Relaxed crystal structures

Zr2AuIn (P4/mmm), relaxed in r2SCAN:
{"group": "P4/mmm", "cell": {"a": 3.138, "c": 8.406}, "sites": [["Zr", "2g", 0, 0, 0.2357], ["Au", "1c", 0.5, 0.5, 0], ["In", "1d", 0.5, 0.5, 0.5]]}

Zr2CuAl (Fm-3m), relaxed in r2SCAN:
{"group": "Fm-3m", "cell": {"a": 6.65}, "sites": [["Zr", "8c", 0.25, 0.25, 0.25], ["Cu", "4a", 0, 0, 0], ["Al", "4b", 0.5, 0.5, 0.5]]}
